Relaxed crystal structures

KGeTaS5 (P-1), relaxed in r2SCAN+rVV10:
{"group": "P-1", "cell": {"a": 6.88, "b": 6.961, "c": 8.841, "alpha": 79.88, "beta": 71.72, "gamma": 74.83}, "sites": [["K", "2i", 0.1194, 0.4214, 0.1943], ["Ge", "2i", 0.2089, 0.9832, 0.8791], ["Ta", "2i", 0.4747, 0.7588, 0.4947], ["S", "2i", 0.1177, 0.9441, 0.1488], ["S", "2i", 0.2453, 0.0677, 0.4978], ["S", "2i", 0.2568, 0.5678, 0.4706], ["S", "2i", 0.3597, 0.238, 0.8009], ["S", "2i", 0.3946, 0.6961, 0.794]]}

KTaS5 (C2221), relaxed in r2SCAN+rVV10:
{"group": "C222_1", "cell": {"a": 7.538, "b": 13.947, "c": 6.589}, "sites": [["K", "4b", 0, 0.1509, 0.25], ["Ta", "4b", 0, 0.5499, 0.25], ["S", "4a", 0.2685, 0, 0], ["S", "8c", 0.0996, 0.289, 0.6435], ["S", "8c", 0.198, 0.4292, 0.0491]]}

KTaS5 (P21), relaxed in r2SCAN+rVV10:
{"group": "P2_1", "cell": {"a": 7.159, "b": 6.978, "c": 7.609, "beta": 121.31}, "sites": [["K", "2a", 0.2827, 0.48, 0.6362], ["Ta", "2a", 0.0748, -0.0062, 0.0393], ["S", "2a", -0.0189, 0.2428, 0.2385], ["S", "2a", 0.2869, 0.2957, 1.0821], ["S", "2a", 0.7221, 0.1908, 0.7786], ["S", "2a", 0.2802, 0.0789, 0.8864], ["S", "2a", 0.2423, 0.9125, 0.3912]]}

Ba3TaS5 (P63/mcm), relaxed in r2SCAN+rVV10:
{"group": "P6_3/mcm", "cell": {"a": 8.913, "c": 6.636}, "sites": [["Ba", "6g", 0.4042, 0, 0.25], ["Ta", "2b", 0, 0, 0], ["S", "4d", "1/3", "2/3", 0], ["S", "6g", 0.7858, 0, 0.25]]}

KTaTe3 (Cmc21), relaxed in r2SCAN+rVV10:
{"group": "Cmc2_1", "cell": {"a": 7.86, "b": 13.29, "c": 6.332}, "sites": [["K", "4a", 0, 0.34, 0.75], ["Ta", "4a", 0, 0.0268, -0.0029], ["Te", "4a", 0, 0.1711, 0.2852], ["Te", "8b", 0.2484, 0.9127, 0.2322]]}

TaS8 (P1), relaxed in r2SCAN+rVV10:
{"group": "P1", "cell": {"a": 10.55, "b": 7.109, "c": 6.24, "alpha": 104.12, "beta": 87.01, "gamma": 87.52}, "sites": [["Ta", "1a", 0, 0, 0.234], ["Ta", "1a", -0.0014, 0.001, 0.7689], ["S", "1a", 0.9682, 0.2947, 0.0875], ["S", "1a", 0.8182, 0.1118, 0.0501], ["S", "1a", 0.0235, 0.7056, -0.0827], ["S", "1a", 0.1784, 0.8797, -0.052], ["S", "1a", 0.1183, 0.211, 0.5497], ["S", "1a", 0.9241, 0.2601, 0.5809], ["S", "1a", 0.8809, 0.7929, 0.4525], ["S", "1a", 0.0751, 0.7415, 0.4242], ["S", "1a", 0.417, 0.5924, 0.3179], ["S", "1a", 0.5124, 0.7784, 0.1684], ["S", "1a", 0.2948, 0.4354, 0.1066], ["S", "1a", 0.6752, 0.6381, -0.0039], ["S", "1a", 0.3917, 0.179, -0.0556], ["S", "1a", 0.6349, 0.5504, 0.6685], ["S", "1a", 0.4314, 0.1946, 0.6236], ["S", "1a", 0.6185, 0.2553, 0.5886]]}

CsTaS5 (P21), relaxed in r2SCAN+rVV10:
{"group": "P2_1", "cell": {"a": 8.08, "b": 7.461, "c": 7.683, "beta": 123.67}, "sites": [["Cs", "2a", 0.2797, 0.436, 0.7488], ["Ta", "2a", 0.0484, 0.0137, -0.071], ["S", "2a", 0.1877, 0.9612, 0.7482], ["S", "2a", 0.3403, 0.1699, 0.2008], ["S", "2a", 0.115, 0.2162, 0.249], ["S", "2a", 0.8674, 0.3051, 0.7613], ["S", "2a", 0.6987, 0.0896, 0.7496]]}

CsTaS4 (Cmcm), relaxed in r2SCAN+rVV10:
{"group": "Cmcm", "cell": {"a": 8.816, "b": 11.532, "c": 6.496}, "sites": [["Cs", "4c", 0, 0.1617, 0.25], ["Ta", "4c", 0, 0.5679, 0.25], ["S", "8e", 0.3166, 0, 0], ["S", "8g", 0.1189, 0.7588, 0.25]]}

K2AlTaS5 (P-1), relaxed in r2SCAN+rVV10:
{"group": "P-1", "cell": {"a": 8.702, "b": 8.729, "c": 7.155, "alpha": 69.47, "beta": 75.53, "gamma": 67.55}, "sites": [["K", "2i", 0.6588, 0.6753, 0.4917], ["K", "1d", 0.5, 0, 0], ["K", "1c", 0, 0.5, 0], ["Al", "2i", 0.3635, 0.6699, 0.9981], ["Ta", "2i", 0.0069, 0.009, 0.2486], ["S", "2i", 0.0662, 0.1721, 0.9194], ["S", "2i", 0.0663, 0.177, 0.3919], ["S", "2i", 0.274, 0.7659, 0.273], ["S", "2i", 0.6984, 0.1251, 0.2896], ["S", "2i", 0.6473, 0.591, 0.9735]]}

KTaSiS5 (P-1), relaxed in r2SCAN+rVV10:
{"group": "P-1", "cell": {"a": 9.234, "b": 10.458, "c": 6.956, "alpha": 58.01, "beta": 57.24, "gamma": 56.8}, "sites": [["K", "1d", 0.5, 0, 0], ["K", "1c", 0, 0.5, 0], ["Si", "2i", 0.3891, 0.6687, 0.9666], ["Ta", "2i", 0.0044, 0.0115, 0.2327], ["S", "2i", 0.0772, 0.1597, 0.8279], ["S", "2i", 0.0969, 0.1419, 0.3141], ["S", "2i", 0.3011, 0.7696, 0.2231], ["S", "2i", 0.6679, 0.1662, 0.3544], ["S", "2i", 0.6857, 0.5401, 0.8633]]}

KTaSiS5 (P-1), relaxed in r2SCAN+rVV10:
{"group": "P-1", "cell": {"a": 8.767, "b": 6.833, "c": 6.903, "alpha": 74.94, "beta": 79.4, "gamma": 70.77}, "sites": [["K", "2i", 0.6851, 0.6307, 0.4217], ["Si", "2i", 0.3821, 0.7007, 0.9831], ["Ta", "2i", 0.0048, 0.0247, 0.2409], ["S", "2i", 0.0062, 0.2558, 0.9301], ["S", "2i", 0.0291, 0.2446, 0.4332], ["S", "2i", 0.3052, 0.8535, 0.227], ["S", "2i", 0.6986, 0.1225, 0.2967], ["S", "2i", 0.6443, 0.614, 0.9435]]}

Cs2TaS3 (C2/m), relaxed in r2SCAN+rVV10:
{"group": "C2/m", "cell": {"a": 9.105, "b": 12.689, "c": 6.446, "beta": 91.63}, "sites": [["Cs", "8j", 0.3403, 0.1552, 0.7326], ["Ta", "4i", 0.0736, 0, 0.2131], ["S", "4i", 0.3252, 0, 0.2172], ["S", "4g", 0, 0.1463, 0], ["S", "4h", 0, 0.1189, 0.5]]}
